Relaxed structures from a DFT study of the reaction Ge2H6(g) → Ge2H5* + H* (dissociative adsorption) at the two atoms of one dimer (bare Ge and bare Ge) on otherwise H-covered Ge(001)-2×1

They can include metastable forms and reference structures, such as a clean host or a free molecule. Learned potentials proposed many of the starting structures, and made any amorphous part.

A slab (Ge114H52), relaxed in r2SCAN+rVV10 with the first 64 atoms held:
166
Lattice="16.001 0 0 0 16.001 0 0 0 27.5" pbc="T T F"
H 2 0.829 6
H 6 0.829 6
H 10.001 0.829 6
H 14.001 0.829 6
H 2 3.171 6
H 6 3.171 6
H 10.001 3.171 6
H 14.001 3.171 6
H 2 4.829 6
H 6 4.829 6
H 10.001 4.829 6
H 14.001 4.829 6
H 2 7.171 6
H 6 7.171 6
H 10.001 7.171 6
H 14.001 7.171 6
H 2 8.83 6
H 6 8.83 6
H 10.001 8.83 6
H 14.001 8.83 6
H 2 11.172 6
H 6 11.172 6
H 10.001 11.172 6
H 14.001 11.172 6
H 2 12.83 6
H 6 12.83 6
H 10.001 12.83 6
H 14.001 12.83 6
H 2 15.172 6
H 6 15.172 6
H 10.001 15.172 6
H 14.001 15.172 6
Ge 2 2 7
Ge 6 2 7
Ge 10.001 2 7
Ge 14.001 2 7
Ge 2 6 7
Ge 6 6 7
Ge 10.001 6 7
Ge 14.001 6 7
Ge 2 10.001 7
Ge 6 10.001 7
Ge 10.001 10.001 7
Ge 14.001 10.001 7
Ge 2 14.001 7
Ge 6 14.001 7
Ge 10.001 14.001 7
Ge 14.001 14.001 7
Ge 0 2 8.414
Ge 4 2 8.414
Ge 8.001 2 8.414
Ge 12.001 2 8.414
Ge 0 6 8.414
Ge 4 6 8.414
Ge 8.001 6 8.414
Ge 12.001 6 8.414
Ge 0 10.001 8.414
Ge 4 10.001 8.414
Ge 8.001 10.001 8.414
Ge 12.001 10.001 8.414
Ge 0 14.001 8.414
Ge 4 14.001 8.414
Ge 8.001 14.001 8.414
Ge 12.001 14.001 8.414
Ge 4.033 0 9.824
Ge 7.971 0 9.823
Ge 12.033 0.001 9.821
Ge 15.97 0.001 9.82
Ge 4.03 4 9.821
Ge 7.972 4.001 9.823
Ge 12.036 3.999 9.82
Ge 15.966 4.001 9.823
Ge 4.029 8.001 9.822
Ge 7.973 8.001 9.821
Ge 12.039 8.001 9.822
Ge 15.966 8.001 9.822
Ge 4.029 12.001 9.823
Ge 7.969 11.999 9.826
Ge 12.028 11.999 9.825
Ge 15.963 12 9.823
Ge 2 0.003 11.147
Ge 10.003 -0.001 11.149
Ge 1.999 4.001 11.147
Ge 10.006 3.993 11.147
Ge 1.998 8.003 11.148
Ge 10.004 8 11.145
Ge 1.996 12.003 11.147
Ge 9.997 11.994 11.16
Ge 6.003 0 11.323
Ge 14.003 0.003 11.315
Ge 6 3.996 11.317
Ge 13.998 4.007 11.325
Ge 6.001 8.004 11.314
Ge 14.005 7.999 11.325
Ge 5.998 12.004 11.321
Ge 13.995 11.994 11.325
Ge 2 2.003 12.512
Ge 10.007 1.997 12.514
Ge 1.997 6.002 12.51
Ge 10.05 6 12.504
Ge 1.994 10.004 12.512
Ge 10.033 9.985 12.531
Ge 1.996 14.004 12.508
Ge 10.006 14.001 12.513
Ge 6.004 2.001 12.787
Ge 13.999 2.001 12.777
Ge 5.992 6.005 12.77
Ge 13.977 6.003 12.792
Ge 5.989 10 12.783
Ge 13.972 9.996 12.791
Ge 6.002 14 12.788
Ge 13.997 14.004 12.771
Ge 8.125 5.965 14.031
Ge 0.116 2.004 14.069
Ge 3.882 2.002 14.072
Ge 8.125 2.001 14.075
Ge 11.889 2.008 14.074
Ge 0.106 6 14.059
Ge 3.88 6.001 14.071
Ge 11.884 6.111 14.126
Ge 11.884 9.884 14.133
Ge 0.1 10.003 14.057
Ge 3.872 10.009 14.081
Ge 8.106 10.027 14.082
Ge 0.11 14.007 14.062
Ge 3.877 14.006 14.069
Ge 8.125 14.003 14.073
Ge 11.89 13.995 14.07
Ge 9.056 7.984 15.067
Ge 0.747 0.002 15.328
Ge 3.242 0.003 15.332
Ge 8.764 0.001 15.336
Ge 11.261 0 15.329
Ge 0.747 4.006 15.328
Ge 3.244 4.002 15.333
Ge 8.794 4 15.325
Ge 11.291 4.038 15.308
Ge 0.728 8.003 15.319
Ge 3.22 8 15.322
Ge 0.728 12.003 15.32
Ge 3.22 12.014 15.33
Ge 8.806 12.013 15.333
Ge 11.3 11.965 15.306
Ge 11.509 7.995 15.767
H 5.824 10.434 16.602
H 6.189 6.697 16.684
H 0.213 -0.001 16.771
H 3.778 -0.001 16.775
H 0.215 4.005 16.772
H 3.784 4.009 16.775
H 8.227 4.041 16.758
H 11.785 3.997 16.766
H 0.208 8.001 16.767
H 3.732 7.99 16.776
H 0.199 12.003 16.765
H 3.735 12.03 16.781
H 8.261 12.007 16.773
H 11.793 12.012 16.765
H 8.228 15.999 16.778
H 11.791 15.999 16.774
H 8.351 7.891 16.854
Ge 6.976 7.617 17.606
Ge 6.02 9.788 17.965
H 4.687 9.656 18.685
H 6.991 10.607 18.803
H 7.418 6.868 18.859

A slab (Ge114H52), relaxed in r2SCAN+rVV10 with the first 64 atoms held:
166
Lattice="16.001 0 0 0 16.001 0 0 0 27.5" pbc="T T F"
H 2 0.829 6
H 6 0.829 6
H 10.001 0.829 6
H 14.001 0.829 6
H 2 3.171 6
H 6 3.171 6
H 10.001 3.171 6
H 14.001 3.171 6
H 2 4.829 6
H 6 4.829 6
H 10.001 4.829 6
H 14.001 4.829 6
H 2 7.171 6
H 6 7.171 6
H 10.001 7.171 6
H 14.001 7.171 6
H 2 8.83 6
H 6 8.83 6
H 10.001 8.83 6
H 14.001 8.83 6
H 2 11.172 6
H 6 11.172 6
H 10.001 11.172 6
H 14.001 11.172 6
H 2 12.83 6
H 6 12.83 6
H 10.001 12.83 6
H 14.001 12.83 6
H 2 15.172 6
H 6 15.172 6
H 10.001 15.172 6
H 14.001 15.172 6
Ge 2 2 7
Ge 6 2 7
Ge 10.001 2 7
Ge 14.001 2 7
Ge 2 6 7
Ge 6 6 7
Ge 10.001 6 7
Ge 14.001 6 7
Ge 2 10.001 7
Ge 6 10.001 7
Ge 10.001 10.001 7
Ge 14.001 10.001 7
Ge 2 14.001 7
Ge 6 14.001 7
Ge 10.001 14.001 7
Ge 14.001 14.001 7
Ge 0 2 8.414
Ge 4 2 8.414
Ge 8.001 2 8.414
Ge 12.001 2 8.414
Ge 0 6 8.414
Ge 4 6 8.414
Ge 8.001 6 8.414
Ge 12.001 6 8.414
Ge 0 10.001 8.414
Ge 4 10.001 8.414
Ge 8.001 10.001 8.414
Ge 12.001 10.001 8.414
Ge 0 14.001 8.414
Ge 4 14.001 8.414
Ge 8.001 14.001 8.414
Ge 12.001 14.001 8.414
Ge 4.032 0 9.823
Ge 7.971 0 9.822
Ge 12.036 -0.001 9.821
Ge 15.971 0 9.821
Ge 4.028 4 9.821
Ge 7.971 4.002 9.824
Ge 12.034 4.001 9.824
Ge 15.964 4.002 9.825
Ge 4.027 8 9.82
Ge 7.974 8 9.82
Ge 12.04 8 9.823
Ge 15.965 8 9.823
Ge 4.026 12.002 9.82
Ge 7.97 12 9.823
Ge 12.034 12 9.824
Ge 15.964 12 9.825
Ge 2.001 0.001 11.149
Ge 1.997 4.001 11.149
Ge 1.997 8.001 11.148
Ge 10.006 7.997 11.146
Ge 1.996 12.001 11.148
Ge 10.004 15.999 11.145
Ge 10.002 3.999 11.153
Ge 10.002 12.003 11.152
Ge 6.002 0 11.32
Ge 14.005 -0.001 11.318
Ge 5.999 3.996 11.315
Ge 13.997 4.011 11.331
Ge 6.001 7.999 11.309
Ge 14.005 8 11.331
Ge 5.997 12.009 11.312
Ge 13.998 11.992 11.33
Ge 2 2.001 12.512
Ge 10.008 1.995 12.508
Ge 1.997 6.001 12.513
Ge 10.043 6.005 12.523
Ge 1.995 10.001 12.511
Ge 10.046 9.993 12.514
Ge 1.999 14.001 12.512
Ge 10.006 14.003 12.514
Ge 6.001 2 12.782
Ge 14.002 2 12.777
Ge 5.989 6.002 12.77
Ge 13.975 6.007 12.806
Ge 5.983 10.001 12.761
Ge 13.977 9.995 12.801
Ge 6.002 14.002 12.785
Ge 14 14.001 12.779
Ge 8.106 10.047 14.032
Ge 0.118 2.001 14.071
Ge 3.883 2 14.071
Ge 8.124 1.996 14.063
Ge 11.889 2.004 14.068
Ge 0.111 6.003 14.069
Ge 3.881 6 14.073
Ge 8.11 5.969 14.054
Ge 11.878 6.116 14.144
Ge 11.88 9.888 14.137
Ge 0.11 10 14.068
Ge 3.879 10.003 14.07
Ge 0.117 14.001 14.071
Ge 3.883 14.002 14.07
Ge 8.123 14.003 14.072
Ge 11.888 13.992 14.074
Ge 9.028 8.017 15.049
Ge 0.752 0 15.331
Ge 3.247 0 15.332
Ge 8.762 0.002 15.333
Ge 11.258 0 15.33
Ge 0.751 4.004 15.331
Ge 3.247 3.999 15.332
Ge 8.792 3.985 15.323
Ge 11.29 4.029 15.307
Ge 0.75 8.002 15.331
Ge 3.247 8.003 15.33
Ge 0.75 11.998 15.33
Ge 3.246 12.003 15.331
Ge 8.789 12.007 15.327
Ge 11.286 11.965 15.311
Ge 11.475 8.008 15.776
H 8.034 8.251 16.693
H 0.219 0 16.775
H 3.785 0.001 16.775
H 8.223 0.006 16.775
H 11.787 0.004 16.775
H 0.221 4 16.775
H 3.787 4.004 16.775
H 8.223 3.984 16.757
H 11.787 3.97 16.765
H 0.224 8.001 16.777
H 3.788 8.006 16.773
H 0.22 12 16.774
H 3.785 12 16.773
H 8.221 11.969 16.758
H 11.777 12.009 16.77
H 6.434 6.422 17.119
Ge 7.42 7.335 17.835
H 10.177 5.631 17.908
H 6.673 8.351 18.694
Ge 9.253 6.249 18.942
H 9.996 7.293 19.762
H 8.687 5.172 19.858

A slab (Ge114H52), relaxed in r2SCAN+rVV10 with the first 64 atoms held:
166
Lattice="16.001 0 0 0 16.001 0 0 0 27.5" pbc="T T F"
H 2 0.829 6
H 6 0.829 6
H 10.001 0.829 6
H 14.001 0.829 6
H 2 3.171 6
H 6 3.171 6
H 10.001 3.171 6
H 14.001 3.171 6
H 2 4.829 6
H 6 4.829 6
H 10.001 4.829 6
H 14.001 4.829 6
H 2 7.171 6
H 6 7.171 6
H 10.001 7.171 6
H 14.001 7.171 6
H 2 8.83 6
H 6 8.83 6
H 10.001 8.83 6
H 14.001 8.83 6
H 2 11.172 6
H 6 11.172 6
H 10.001 11.172 6
H 14.001 11.172 6
H 2 12.83 6
H 6 12.83 6
H 10.001 12.83 6
H 14.001 12.83 6
H 2 15.172 6
H 6 15.172 6
H 10.001 15.172 6
H 14.001 15.172 6
Ge 2 2 7
Ge 6 2 7
Ge 10.001 2 7
Ge 14.001 2 7
Ge 2 6 7
Ge 6 6 7
Ge 10.001 6 7
Ge 14.001 6 7
Ge 2 10.001 7
Ge 6 10.001 7
Ge 10.001 10.001 7
Ge 14.001 10.001 7
Ge 2 14.001 7
Ge 6 14.001 7
Ge 10.001 14.001 7
Ge 14.001 14.001 7
Ge 0 2 8.414
Ge 4 2 8.414
Ge 8.001 2 8.414
Ge 12.001 2 8.414
Ge 0 6 8.414
Ge 4 6 8.414
Ge 8.001 6 8.414
Ge 12.001 6 8.414
Ge 0 10.001 8.414
Ge 4 10.001 8.414
Ge 8.001 10.001 8.414
Ge 12.001 10.001 8.414
Ge 0 14.001 8.414
Ge 4 14.001 8.414
Ge 8.001 14.001 8.414
Ge 12.001 14.001 8.414
Ge 4.033 0 9.823
Ge 7.971 0 9.823
Ge 12.034 -0.001 9.82
Ge 15.97 0 9.82
Ge 4.029 4 9.822
Ge 7.971 4.002 9.825
Ge 12.033 4.001 9.823
Ge 15.965 4.001 9.823
Ge 4.029 8 9.822
Ge 7.973 8 9.822
Ge 12.038 8.001 9.823
Ge 15.966 8 9.821
Ge 4.028 12.001 9.821
Ge 7.97 12 9.824
Ge 12.031 11.999 9.824
Ge 15.964 12.001 9.822
Ge 2 -0.001 11.147
Ge 1.997 4 11.148
Ge 1.997 8 11.148
Ge 10.003 7.998 11.148
Ge 1.996 12.001 11.146
Ge 10.004 15.999 11.147
Ge 10.002 4.001 11.154
Ge 9.999 11.999 11.156
Ge 6.002 0 11.322
Ge 14.003 -0.001 11.315
Ge 5.999 3.998 11.319
Ge 13.998 4.009 11.325
Ge 6.001 7.998 11.314
Ge 14.005 8.002 11.326
Ge 5.999 12.007 11.317
Ge 13.998 11.994 11.325
Ge 1.998 1.999 12.51
Ge 10.009 1.997 12.51
Ge 1.995 6 12.512
Ge 10.04 6.007 12.523
Ge 1.993 10.001 12.508
Ge 10.04 9.989 12.524
Ge 1.999 14 12.51
Ge 10.007 14.002 12.513
Ge 6 2.002 12.785
Ge 13.998 1.998 12.772
Ge 5.99 6.002 12.78
Ge 13.975 6.006 12.793
Ge 5.987 9.999 12.77
Ge 13.977 9.999 12.792
Ge 6.003 14.001 12.787
Ge 13.999 14.001 12.776
Ge 0.111 1.996 14.064
Ge 3.879 1.998 14.072
Ge 8.125 1.997 14.065
Ge 11.89 2.007 14.071
Ge 0.104 6.003 14.061
Ge 3.874 5.997 14.079
Ge 8.115 5.976 14.065
Ge 11.885 6.119 14.131
Ge 11.889 9.89 14.13
Ge 0.107 10.001 14.062
Ge 3.875 10.004 14.066
Ge 8.105 10.043 14.061
Ge 0.115 14 14.067
Ge 3.881 14 14.071
Ge 8.125 14.004 14.073
Ge 11.889 13.994 14.072
Ge 9.048 8.015 15.073
Ge 0.747 -0.001 15.328
Ge 8.764 0.003 15.333
Ge 11.26 0.001 15.329
Ge 0.731 4.001 15.321
Ge 3.222 3.993 15.33
Ge 8.804 3.987 15.319
Ge 11.299 4.039 15.306
Ge 0.74 8.002 15.325
Ge 3.234 8.005 15.325
Ge 0.746 11.998 15.327
Ge 3.242 12.002 15.331
Ge 8.796 12.014 15.333
Ge 11.293 11.965 15.308
Ge 3.242 15.999 15.332
Ge 11.5 8.009 15.762
H 5.783 5.689 16.496
H 0.213 0 16.771
H 8.226 0.007 16.776
H 11.788 0.002 16.775
H 0.203 3.997 16.767
H 3.736 3.982 16.783
H 8.252 3.983 16.759
H 11.784 3.993 16.768
H 0.213 8.001 16.771
H 3.77 8.022 16.769
H 8.102 8.112 16.761
H 0.213 12.001 16.771
H 3.78 11.997 16.773
H 8.235 11.987 16.767
H 11.789 12.011 16.766
H 3.777 15.999 16.775
Ge 6.112 5.887 17.969
H 9.41 6.397 17.97
Ge 8.123 7.202 18.068
H 6.361 4.544 18.639
H 4.977 6.623 18.666
H 8.223 8.225 19.195
